Relaxed structures from a DFT study of interstitial H at the Σ5 (310)[001] symmetric tilt grain boundary in CsCl-type IrAl

They can include metastable forms and reference structures, such as a clean host or a free molecule. Learned potentials proposed many of the starting structures, and made any amorphous part.

A periodic cell (Al78HIr78), relaxed in r2SCAN with the first 24 atoms held:
157
Lattice="8.9808 0 0 0 9.4666 0 0 0 25.6128" pbc="T T T"
Al 1.497 4.186 0
Al 4.49 4.186 0
Al 7.484 4.186 0
Ir 0 9.082 0
Ir 2.994 9.082 0
Ir 5.987 9.082 0
Al 1.497 1.358 1.299
Al 4.49 1.358 1.299
Al 7.484 1.358 1.299
Ir 0 6.044 1.29
Ir 2.994 6.044 1.29
Ir 5.987 6.044 1.29
Al 1.497 7.976 1.957
Al 4.49 7.976 1.957
Al 7.484 7.976 1.957
Al 1.497 7.976 23.656
Al 4.49 7.976 23.656
Al 7.484 7.976 23.656
Al 1.497 1.358 24.313
Al 4.49 1.358 24.313
Al 7.484 1.358 24.313
Ir 0 6.044 24.323
Ir 2.994 6.044 24.323
Ir 5.987 6.044 24.323
Ir 0.001 3.26 2.09
Ir 2.994 3.26 2.089
Ir 5.989 3.26 2.088
Ir 0 0.394 3.077
Ir 2.994 0.391 3.076
Ir 5.987 0.391 3.076
Al 1.497 5.175 3.081
Al 4.491 5.174 3.082
Al 7.484 5.175 3.081
Al 1.498 2.357 3.991
Al 4.491 2.358 3.99
Al 7.484 2.357 3.991
Ir 0 7.081 4.03
Ir 2.995 7.083 4.04
Ir 5.986 7.082 4.04
Ir 0 4.235 4.99
Ir 2.993 4.236 4.989
Ir 5.988 4.236 4.989
Al 1.496 8.945 4.971
Al 4.49 8.948 4.975
Al 7.485 8.945 4.971
Ir 0 1.404 5.891
Ir 2.994 1.403 5.891
Ir 5.986 1.403 5.891
Al 1.495 6.147 5.906
Al 4.49 6.147 5.91
Al 7.485 6.147 5.906
Al 1.496 3.296 6.889
Al 4.49 3.3 6.884
Al 7.485 3.296 6.889
Ir 0 8.028 6.855
Ir 2.996 8.04 6.878
Ir 5.985 8.04 6.878
Al 1.5 0.494 7.79
Al 4.49 0.5 7.804
Al 7.481 0.494 7.789
Ir 0 5.203 7.814
Ir 2.992 5.211 7.809
Ir 5.989 5.211 7.809
Ir 0 2.351 8.757
Ir 2.995 2.369 8.751
Ir 5.986 2.369 8.751
Al 1.497 7.085 8.795
Al 4.49 7.098 8.799
Al 7.483 7.085 8.794
Ir 0 9.018 9.635
Al 1.49 4.286 9.735
Al 4.49 4.282 9.718
Al 7.491 4.286 9.735
Ir 2.988 9.062 9.688
Ir 5.992 9.062 9.688
Ir 3.002 6.207 10.713
Ir 5.976 6.207 10.713
Al 1.537 1.499 10.836
Al 7.445 1.499 10.835
Ir 8.979 6.226 10.751
Al 4.491 1.475 10.855
H 0 0.093 11.29
Ir 0 3.384 11.523
Ir 3.001 3.425 11.525
Ir 5.98 3.425 11.524
Al 1.542 8.121 11.517
Al 7.438 8.12 11.516
Al 4.491 8.159 11.505
Al 1.482 5.277 12.817
Al 4.492 5.304 12.811
Al 7.503 5.276 12.817
Ir 2.985 0.444 12.877
Ir 6.004 0.444 12.878
Ir 0.004 0.6 13.045
Ir 0.001 3.44 14.125
Ir 2.999 3.452 14.106
Ir 5.985 3.452 14.106
Al 4.493 8.142 14.115
Al 1.48 8.163 14.118
Al 7.505 8.163 14.117
Al 4.492 1.518 14.796
Al 1.529 1.536 14.855
Al 7.455 1.535 14.855
Ir 0.001 6.242 14.902
Ir 2.993 6.235 14.904
Ir 5.991 6.235 14.904
Al 1.497 4.322 15.901
Al 4.492 4.322 15.899
Al 7.487 4.322 15.901
Ir 0.002 9.082 15.944
Ir 2.999 9.084 15.917
Ir 5.986 9.084 15.917
Al 1.495 7.123 16.814
Al 4.492 7.118 16.812
Al 7.488 7.123 16.814
Ir 0.002 2.404 16.888
Ir 2.999 2.402 16.879
Ir 5.985 2.402 16.879
Al 1.499 0.526 17.814
Al 4.492 0.526 17.808
Al 7.484 0.526 17.814
Ir 0.002 5.242 17.816
Ir 2.995 5.242 17.814
Ir 5.989 5.242 17.814
Al 1.499 3.328 18.743
Al 4.491 3.33 18.744
Al 7.484 3.328 18.743
Ir 0.001 8.07 18.732
Ir 2.996 8.071 18.722
Ir 5.987 8.071 18.722
Ir 0.001 1.424 19.726
Ir 2.995 1.423 19.724
Ir 5.987 1.423 19.724
Al 1.497 6.172 19.706
Al 4.491 6.172 19.705
Al 7.485 6.172 19.706
Ir 0 4.255 20.631
Ir 2.994 4.255 20.631
Ir 5.987 4.255 20.631
Al 1.497 8.966 20.636
Al 4.491 8.966 20.635
Al 7.485 8.966 20.636
Al 1.497 2.369 21.626
Al 4.491 2.37 21.626
Al 7.485 2.369 21.626
Ir 0 7.099 21.572
Ir 2.994 7.098 21.569
Ir 5.987 7.098 21.569
Ir 0 0.398 22.536
Ir 2.994 0.397 22.536
Ir 5.987 0.397 22.536
Al 1.497 5.185 22.533
Al 4.491 5.184 22.533
Al 7.485 5.185 22.533
Ir 0.001 3.264 23.527
Ir 2.994 3.263 23.527
Ir 5.988 3.263 23.527

A slab (Al78HIr78), relaxed in r2SCAN with the first 24 atoms held:
157
Lattice="8.9808 0 0 0 9.4666 0 0 0 38.58" pbc="T T F"
Al 1.499 7.913 16.852
Al 4.492 7.913 16.852
Al 7.486 7.913 16.852
Al 1.499 1.309 17.515
Al 4.492 1.309 17.515
Al 7.486 1.309 17.515
Ir 0.002 5.98 17.542
Ir 2.995 5.98 17.542
Ir 5.989 5.98 17.542
Al 1.499 4.112 18.808
Al 4.492 4.112 18.808
Al 7.486 4.112 18.808
Ir 0.002 9.014 18.815
Ir 2.995 9.014 18.815
Ir 5.989 9.014 18.815
Al 1.499 1.297 20.113
Al 4.492 1.297 20.113
Al 7.486 1.297 20.113
Ir 0.002 5.979 20.097
Ir 2.995 5.979 20.097
Ir 5.989 5.979 20.097
Al 1.499 7.908 20.777
Al 4.492 7.908 20.777
Al 7.486 7.908 20.777
Al 1.524 5.081 6.486
Al 4.494 5.081 6.475
Al 7.462 5.082 6.485
Ir 3.001 3.255 7.341
Ir 5.988 3.256 7.34
Ir 0.002 3.303 7.361
H 0 7.906 7.638
Al 1.495 1.326 8.032
Al 4.494 1.307 8.03
Al 7.491 1.325 8.031
Ir 0.002 6.208 8.124
Ir 3.012 6.157 8.193
Ir 5.973 6.159 8.192
Al 1.515 4.275 9.112
Al 4.493 4.264 9.111
Al 7.471 4.275 9.113
Ir 0.002 9.009 9.06
Ir 3.006 9.004 9.111
Ir 5.978 9.004 9.112
Al 1.504 7.113 9.982
Al 4.493 7.122 9.987
Al 7.482 7.113 9.983
Ir 0.003 2.319 10.095
Ir 2.997 2.342 10.096
Ir 5.99 2.342 10.096
Al 1.509 0.414 10.927
Al 4.493 0.421 10.934
Al 7.476 0.414 10.927
Ir 0.002 5.186 11.007
Ir 2.996 5.192 11.029
Ir 5.989 5.192 11.029
Al 1.498 3.265 11.927
Al 4.493 3.266 11.931
Al 7.487 3.265 11.927
Ir 0.002 7.996 11.949
Ir 2.995 7.994 11.965
Ir 5.989 7.994 11.966
Ir 0.002 1.349 12.907
Ir 2.995 1.349 12.907
Ir 5.99 1.349 12.907
Al 1.498 6.11 12.902
Al 4.493 6.11 12.908
Al 7.487 6.11 12.902
Ir 0.002 4.193 13.829
Ir 2.995 4.192 13.833
Ir 5.991 4.192 13.833
Al 1.497 8.908 13.83
Al 4.492 8.91 13.832
Al 7.488 8.908 13.83
Al 1.498 2.301 14.801
Al 4.493 2.302 14.801
Al 7.487 2.301 14.801
Ir 0.002 7.037 14.791
Ir 2.995 7.037 14.795
Ir 5.989 7.037 14.795
Ir 0.002 0.34 15.742
Ir 2.995 0.339 15.743
Ir 5.989 0.339 15.743
Al 1.498 5.125 15.733
Al 4.492 5.124 15.733
Al 7.486 5.125 15.733
Ir 0.003 3.208 16.716
Ir 2.995 3.208 16.715
Ir 5.99 3.208 16.716
Ir 0.002 3.203 20.904
Ir 2.995 3.203 20.904
Ir 5.989 3.203 20.904
Ir 0.002 0.332 21.89
Ir 2.996 0.331 21.89
Ir 5.989 0.331 21.89
Al 1.498 5.121 21.896
Al 4.492 5.121 21.896
Al 7.486 5.121 21.896
Al 1.499 2.296 22.81
Al 4.493 2.296 22.81
Al 7.486 2.296 22.81
Ir 0.002 7.03 22.853
Ir 2.996 7.03 22.853
Ir 5.989 7.03 22.853
Ir 0.002 4.183 23.789
Ir 2.996 4.183 23.789
Ir 5.989 4.183 23.789
Al 1.499 8.89 23.808
Al 4.493 8.89 23.808
Al 7.486 8.891 23.808
Ir 0.002 1.346 24.708
Ir 2.996 1.346 24.708
Ir 5.989 1.346 24.708
Al 1.499 6.098 24.734
Al 4.493 6.098 24.734
Al 7.486 6.098 24.734
Al 1.499 3.261 25.683
Al 4.493 3.261 25.683
Al 7.486 3.261 25.683
Ir 0.002 7.982 25.703
Ir 2.996 7.982 25.703
Ir 5.989 7.982 25.703
Ir 0.003 5.151 26.605
Ir 2.996 5.151 26.605
Ir 5.99 5.151 26.605
Al 1.5 0.422 26.651
Al 4.493 0.422 26.651
Al 7.487 0.422 26.651
Ir 0.003 2.34 27.537
Ir 2.997 2.34 27.537
Ir 5.99 2.34 27.537
Al 1.5 7.04 27.66
Al 4.493 7.04 27.66
Al 7.487 7.04 27.66
Ir 0.003 8.966 28.494
Ir 2.997 8.966 28.494
Ir 5.99 8.966 28.494
Al 1.5 4.286 28.592
Al 4.493 4.286 28.592
Al 7.487 4.286 28.592
Al 1.5 1.416 29.47
Al 4.494 1.416 29.471
Al 7.487 1.416 29.471
Ir 0.002 6.163 29.474
Ir 2.996 6.163 29.474
Ir 5.989 6.163 29.474
Ir 0.003 3.306 30.367
Ir 2.997 3.306 30.367
Ir 5.991 3.306 30.367
Al 1.5 7.923 30.558
Al 4.494 7.923 30.558
Al 7.487 7.923 30.558
Ir 0.004 0.408 31.243
Ir 2.998 0.408 31.243
Ir 5.991 0.408 31.243
Al 1.5 2.236 32.083
Al 4.494 2.236 32.082
Al 7.488 2.236 32.083

A slab (Al78HIr78), relaxed in r2SCAN with the first 24 atoms held:
157
Lattice="8.9808 0 0 0 9.4666 0 0 0 38.58" pbc="T T F"
Al 1.499 7.913 16.852
Al 4.492 7.913 16.852
Al 7.486 7.913 16.852
Al 1.499 1.309 17.515
Al 4.492 1.309 17.515
Al 7.486 1.309 17.515
Ir 0.002 5.98 17.542
Ir 2.995 5.98 17.542
Ir 5.989 5.98 17.542
Al 1.499 4.112 18.808
Al 4.492 4.112 18.808
Al 7.486 4.112 18.808
Ir 0.002 9.014 18.815
Ir 2.995 9.014 18.815
Ir 5.989 9.014 18.815
Al 1.499 1.297 20.113
Al 4.492 1.297 20.113
Al 7.486 1.297 20.113
Ir 0.002 5.979 20.097
Ir 2.995 5.979 20.097
Ir 5.989 5.979 20.097
Al 1.499 7.908 20.777
Al 4.492 7.908 20.777
Al 7.486 7.908 20.777
H 0.005 2.108 6.088
Al 1.517 5.067 6.484
Al 4.495 5.093 6.479
Al 7.471 5.068 6.484
Ir 0.005 3.232 7.237
Ir 3.027 3.242 7.341
Ir 5.964 3.242 7.342
Al 1.492 1.319 8.057
Al 4.494 1.286 8.051
Al 7.497 1.32 8.06
Ir 0.004 6.085 8.192
Ir 2.995 6.144 8.188
Ir 5.992 6.145 8.189
Al 1.52 4.247 9.105
Al 7.469 4.247 9.106
Al 4.495 4.268 9.113
Ir 0.004 9.013 9.125
Ir 2.983 8.999 9.111
Ir 6.002 8.997 9.111
Al 1.486 7.112 9.969
Al 4.493 7.12 9.969
Al 7.503 7.112 9.969
Ir 2.997 2.338 10.098
Ir 5.991 2.337 10.098
Ir 0.004 2.358 10.084
Al 1.497 0.417 10.937
Al 4.493 0.41 10.927
Al 7.49 0.417 10.936
Ir 0.004 5.188 11.031
Ir 2.996 5.191 11.026
Ir 5.991 5.19 11.026
Al 1.5 3.268 11.931
Al 4.494 3.268 11.93
Al 7.487 3.268 11.931
Ir 0.003 7.988 11.968
Ir 2.996 7.991 11.958
Ir 5.991 7.991 11.958
Ir 2.997 1.348 12.906
Ir 5.989 1.348 12.905
Ir 0.003 1.35 12.904
Al 1.497 6.109 12.904
Al 4.493 6.11 12.902
Al 7.489 6.108 12.904
Ir 0.003 4.19 13.835
Ir 2.996 4.192 13.833
Ir 5.99 4.192 13.833
Al 1.499 8.907 13.829
Al 4.493 8.906 13.827
Al 7.487 8.907 13.829
Al 1.5 2.3 14.801
Al 4.493 2.3 14.8
Al 7.486 2.3 14.801
Ir 0.002 7.037 14.798
Ir 2.996 7.037 14.793
Ir 5.989 7.036 14.793
Ir 0.002 0.339 15.743
Ir 2.996 0.339 15.742
Ir 5.989 0.338 15.743
Al 1.498 5.124 15.733
Al 4.493 5.125 15.733
Al 7.487 5.125 15.734
Ir 0.003 3.207 16.716
Ir 2.997 3.208 16.715
Ir 5.989 3.208 16.715
Ir 0.002 3.203 20.904
Ir 2.995 3.203 20.904
Ir 5.989 3.203 20.904
Ir 0.002 0.332 21.89
Ir 2.995 0.331 21.89
Ir 5.989 0.331 21.889
Al 1.498 5.121 21.896
Al 4.492 5.121 21.896
Al 7.486 5.121 21.896
Al 1.499 2.296 22.811
Al 4.492 2.296 22.81
Al 7.486 2.296 22.811
Ir 0.002 7.03 22.853
Ir 2.996 7.03 22.853
Ir 5.989 7.03 22.853
Ir 0.002 4.184 23.79
Ir 2.996 4.184 23.789
Ir 5.989 4.184 23.789
Al 1.499 8.891 23.808
Al 4.492 8.891 23.808
Al 7.486 8.891 23.808
Ir 0.002 1.347 24.709
Ir 2.996 1.347 24.708
Ir 5.989 1.347 24.708
Al 1.499 6.099 24.734
Al 4.492 6.099 24.734
Al 7.486 6.099 24.734
Al 1.499 3.261 25.683
Al 4.493 3.261 25.683
Al 7.486 3.261 25.683
Ir 0.002 7.982 25.703
Ir 2.996 7.982 25.703
Ir 5.989 7.982 25.703
Ir 0.002 5.152 26.605
Ir 2.996 5.152 26.605
Ir 5.989 5.152 26.605
Al 1.499 0.423 26.651
Al 4.493 0.423 26.651
Al 7.486 0.423 26.651
Ir 0.003 2.341 27.537
Ir 2.996 2.341 27.537
Ir 5.99 2.341 27.537
Al 1.499 7.04 27.66
Al 4.493 7.04 27.66
Al 7.487 7.04 27.66
Ir 0.003 8.967 28.494
Ir 2.996 8.967 28.494
Ir 5.99 8.967 28.494
Al 1.499 4.287 28.592
Al 4.493 4.287 28.592
Al 7.486 4.287 28.592
Al 1.5 1.417 29.471
Al 4.493 1.417 29.471
Al 7.487 1.417 29.471
Ir 0.002 6.163 29.474
Ir 2.995 6.163 29.474
Ir 5.989 6.163 29.474
Ir 0.003 3.307 30.368
Ir 2.997 3.307 30.367
Ir 5.99 3.307 30.367
Al 1.5 7.924 30.558
Al 4.493 7.924 30.559
Al 7.487 7.924 30.559
Ir 0.004 0.409 31.243
Ir 2.997 0.409 31.243
Ir 5.991 0.409 31.243
Al 1.5 2.237 32.083
Al 4.494 2.237 32.083
Al 7.487 2.237 32.083

A slab (Al78HIr78), relaxed in r2SCAN with the first 24 atoms held:
157
Lattice="8.9808 0 0 0 9.4666 0 0 0 38.58" pbc="T T F"
Al 1.499 7.913 16.852
Al 4.492 7.913 16.852
Al 7.486 7.913 16.852
Al 1.499 1.309 17.515
Al 4.492 1.309 17.515
Al 7.486 1.309 17.515
Ir 0.002 5.98 17.542
Ir 2.995 5.98 17.542
Ir 5.989 5.98 17.542
Al 1.499 4.112 18.808
Al 4.492 4.112 18.808
Al 7.486 4.112 18.808
Ir 0.002 9.014 18.815
Ir 2.995 9.014 18.815
Ir 5.989 9.014 18.815
Al 1.499 1.297 20.113
Al 4.492 1.297 20.113
Al 7.486 1.297 20.113
Ir 0.002 5.979 20.097
Ir 2.995 5.979 20.097
Ir 5.989 5.979 20.097
Al 1.499 7.908 20.777
Al 4.492 7.908 20.777
Al 7.486 7.908 20.777
H 2.999 2.106 6.092
Al 1.484 5.068 6.485
Al 4.511 5.067 6.484
Al 7.489 5.093 6.479
Ir 2.998 3.233 7.239
Ir 6.021 3.242 7.341
Ir 8.958 3.242 7.342
Al 1.509 1.32 8.061
Al 4.486 1.319 8.058
Al 7.487 1.286 8.051
Ir 0.005 6.146 8.189
Ir 2.998 6.085 8.191
Ir 5.989 6.144 8.188
Al 1.482 4.248 9.106
Al 4.513 4.247 9.105
Al 7.488 4.268 9.113
Ir 0.015 8.997 9.112
Ir 2.998 9.014 9.125
Ir 5.977 8.999 9.111
Al 1.516 7.112 9.969
Al 4.479 7.112 9.969
Al 7.487 7.12 9.969
Ir 0.004 2.337 10.098
Ir 5.991 2.338 10.098
Ir 2.997 2.358 10.084
Al 1.503 0.417 10.937
Al 4.49 0.417 10.938
Al 7.487 0.411 10.927
Ir 0.004 5.19 11.026
Ir 2.997 5.188 11.031
Ir 5.99 5.191 11.026
Al 1.5 3.268 11.931
Al 4.494 3.268 11.931
Al 7.487 3.268 11.931
Ir 0.004 7.991 11.958
Ir 2.996 7.988 11.968
Ir 5.989 7.991 11.958
Ir 0.002 1.348 12.906
Ir 5.991 1.348 12.906
Ir 2.996 1.35 12.904
Al 1.502 6.108 12.904
Al 4.491 6.109 12.904
Al 7.487 6.11 12.902
Ir 0.002 4.192 13.833
Ir 2.996 4.191 13.835
Ir 5.99 4.192 13.833
Al 1.499 8.907 13.829
Al 4.493 8.907 13.829
Al 7.486 8.907 13.827
Al 1.499 2.3 14.801
Al 4.494 2.3 14.801
Al 7.487 2.3 14.801
Ir 0.002 7.037 14.793
Ir 2.996 7.037 14.798
Ir 5.99 7.037 14.793
Ir 0.002 0.338 15.742
Ir 2.996 0.339 15.743
Ir 5.989 0.339 15.743
Al 1.5 5.125 15.733
Al 4.492 5.125 15.734
Al 7.486 5.125 15.733
Ir 0.002 3.208 16.715
Ir 2.996 3.208 16.716
Ir 5.991 3.208 16.715
Ir 0.002 3.203 20.904
Ir 2.995 3.203 20.904
Ir 5.989 3.203 20.904
Ir 0.002 0.331 21.89
Ir 2.995 0.332 21.891
Ir 5.989 0.332 21.89
Al 1.499 5.121 21.896
Al 4.492 5.121 21.896
Al 7.486 5.121 21.896
Al 1.499 2.297 22.811
Al 4.492 2.297 22.811
Al 7.486 2.296 22.81
Ir 0.002 7.03 22.853
Ir 2.996 7.03 22.853
Ir 5.989 7.03 22.853
Ir 0.002 4.184 23.789
Ir 2.996 4.184 23.79
Ir 5.989 4.184 23.789
Al 1.499 8.891 23.808
Al 4.492 8.891 23.808
Al 7.486 8.891 23.808
Ir 0.002 1.347 24.708
Ir 2.996 1.347 24.709
Ir 5.989 1.347 24.708
Al 1.499 6.099 24.734
Al 4.492 6.099 24.734
Al 7.486 6.099 24.734
Al 1.499 3.262 25.683
Al 4.493 3.262 25.683
Al 7.486 3.262 25.683
Ir 0.002 7.983 25.703
Ir 2.996 7.983 25.703
Ir 5.989 7.983 25.703
Ir 0.002 5.152 26.605
Ir 2.996 5.152 26.605
Ir 5.989 5.152 26.605
Al 1.499 0.423 26.651
Al 4.493 0.423 26.651
Al 7.486 0.423 26.651
Ir 0.003 2.341 27.537
Ir 2.996 2.341 27.537
Ir 5.99 2.341 27.537
Al 1.499 7.04 27.661
Al 4.493 7.04 27.66
Al 7.486 7.04 27.66
Ir 0.003 8.967 28.494
Ir 2.996 8.967 28.494
Ir 5.99 8.967 28.494
Al 1.499 4.287 28.592
Al 4.493 4.287 28.592
Al 7.486 4.287 28.592
Al 1.5 1.417 29.471
Al 4.493 1.417 29.471
Al 7.487 1.417 29.471
Ir 0.002 6.164 29.474
Ir 2.995 6.164 29.474
Ir 5.989 6.164 29.474
Ir 0.003 3.307 30.367
Ir 2.997 3.307 30.368
Ir 5.99 3.307 30.367
Al 1.5 7.924 30.559
Al 4.493 7.924 30.559
Al 7.487 7.924 30.559
Ir 0.004 0.409 31.243
Ir 2.997 0.409 31.244
Ir 5.991 0.409 31.243
Al 1.5 2.238 32.083
Al 4.494 2.238 32.083
Al 7.487 2.238 32.083

A slab (Al78HIr78), relaxed in r2SCAN with the first 24 atoms held:
157
Lattice="8.9808 0 0 0 9.4666 0 0 0 38.58" pbc="T T F"
Al 1.499 7.913 16.852
Al 4.492 7.913 16.852
Al 7.486 7.913 16.852
Al 1.499 1.309 17.515
Al 4.492 1.309 17.515
Al 7.486 1.309 17.515
Ir 0.002 5.98 17.542
Ir 2.995 5.98 17.542
Ir 5.989 5.98 17.542
Al 1.499 4.112 18.808
Al 4.492 4.112 18.808
Al 7.486 4.112 18.808
Ir 0.002 9.014 18.815
Ir 2.995 9.014 18.815
Ir 5.989 9.014 18.815
Al 1.499 1.297 20.113
Al 4.492 1.297 20.113
Al 7.486 1.297 20.113
Ir 0.002 5.979 20.097
Ir 2.995 5.979 20.097
Ir 5.989 5.979 20.097
Al 1.499 7.908 20.777
Al 4.492 7.908 20.777
Al 7.486 7.908 20.777
Al 1.503 5.072 6.486
Al 4.49 5.072 6.487
Al 7.489 5.063 6.481
Ir 0.011 3.245 7.34
Ir 5.986 3.245 7.341
Ir 2.996 3.253 7.356
H 2.998 8.964 7.448
Al 7.489 1.309 8.034
Al 1.499 1.32 8.064
Al 4.495 1.321 8.064
Ir 5.998 6.143 8.188
Ir 8.977 6.144 8.188
Ir 2.996 6.151 8.191
Al 1.499 4.265 9.11
Al 4.494 4.265 9.11
Al 7.488 4.258 9.106
Ir 2.996 8.954 9.059
Ir 6.009 8.995 9.11
Ir 8.964 8.996 9.111
Al 1.489 7.106 9.982
Al 4.504 7.106 9.981
Al 7.487 7.104 9.979
Ir 0.002 2.339 10.099
Ir 2.997 2.322 10.1
Ir 5.993 2.339 10.099
Al 1.484 0.412 10.928
Al 4.509 0.412 10.928
Al 7.487 0.419 10.938
Ir 0.003 5.185 11.03
Ir 2.997 5.184 11.026
Ir 5.991 5.185 11.029
Al 1.5 3.263 11.932
Al 4.493 3.263 11.932
Al 7.487 3.264 11.936
Ir 2.996 8.012 11.93
Ir -0.001 7.991 11.963
Ir 5.993 7.991 11.963
Ir 0.003 1.347 12.908
Ir 2.996 1.35 12.909
Ir 5.989 1.347 12.908
Al 1.501 6.112 12.902
Al 4.491 6.112 12.902
Al 7.487 6.106 12.907
Ir 0.004 4.192 13.835
Ir 2.996 4.192 13.833
Ir 5.988 4.192 13.835
Al 1.502 8.906 13.827
Al 4.49 8.906 13.827
Al 7.486 8.908 13.833
Al 1.5 2.3 14.802
Al 4.492 2.3 14.802
Al 7.486 2.301 14.803
Ir 0.002 7.037 14.794
Ir 2.996 7.039 14.784
Ir 5.99 7.036 14.794
Ir 0.003 0.339 15.742
Ir 2.996 0.34 15.741
Ir 5.989 0.339 15.743
Al 1.5 5.126 15.733
Al 4.492 5.126 15.734
Al 7.486 5.124 15.734
Ir 0.003 3.208 16.716
Ir 2.996 3.209 16.715
Ir 5.989 3.208 16.716
Ir 0.002 3.203 20.904
Ir 2.995 3.203 20.904
Ir 5.989 3.203 20.904
Ir 0.002 0.331 21.89
Ir 2.995 0.331 21.89
Ir 5.989 0.331 21.89
Al 1.499 5.121 21.896
Al 4.492 5.121 21.896
Al 7.486 5.121 21.896
Al 1.499 2.296 22.811
Al 4.492 2.296 22.811
Al 7.486 2.296 22.81
Ir 0.002 7.03 22.853
Ir 2.995 7.03 22.854
Ir 5.989 7.03 22.853
Ir 0.002 4.183 23.789
Ir 2.996 4.184 23.789
Ir 5.989 4.183 23.789
Al 1.499 8.891 23.808
Al 4.492 8.891 23.808
Al 7.486 8.891 23.808
Ir 0.002 1.347 24.708
Ir 2.996 1.347 24.709
Ir 5.989 1.347 24.708
Al 1.499 6.099 24.734
Al 4.492 6.099 24.734
Al 7.486 6.099 24.734
Al 1.499 3.261 25.683
Al 4.492 3.261 25.683
Al 7.486 3.261 25.683
Ir 0.002 7.982 25.703
Ir 2.995 7.982 25.703
Ir 5.989 7.982 25.703
Ir 0.002 5.151 26.605
Ir 2.996 5.151 26.605
Ir 5.989 5.151 26.605
Al 1.499 0.422 26.651
Al 4.493 0.422 26.651
Al 7.486 0.422 26.651
Ir 0.003 2.341 27.537
Ir 2.996 2.341 27.537
Ir 5.99 2.341 27.537
Al 1.499 7.04 27.66
Al 4.493 7.04 27.661
Al 7.486 7.04 27.66
Ir 0.003 8.967 28.494
Ir 2.996 8.967 28.494
Ir 5.99 8.967 28.494
Al 1.499 4.287 28.592
Al 4.493 4.287 28.592
Al 7.486 4.287 28.592
Al 1.5 1.416 29.471
Al 4.493 1.417 29.471
Al 7.487 1.417 29.471
Ir 0.002 6.163 29.474
Ir 2.995 6.163 29.474
Ir 5.989 6.163 29.474
Ir 0.003 3.306 30.368
Ir 2.996 3.306 30.368
Ir 5.99 3.307 30.368
Al 1.5 7.923 30.559
Al 4.493 7.923 30.559
Al 7.487 7.923 30.559
Ir 0.004 0.409 31.243
Ir 2.997 0.408 31.243
Ir 5.991 0.408 31.243
Al 1.5 2.237 32.083
Al 4.494 2.237 32.083
Al 7.487 2.237 32.083
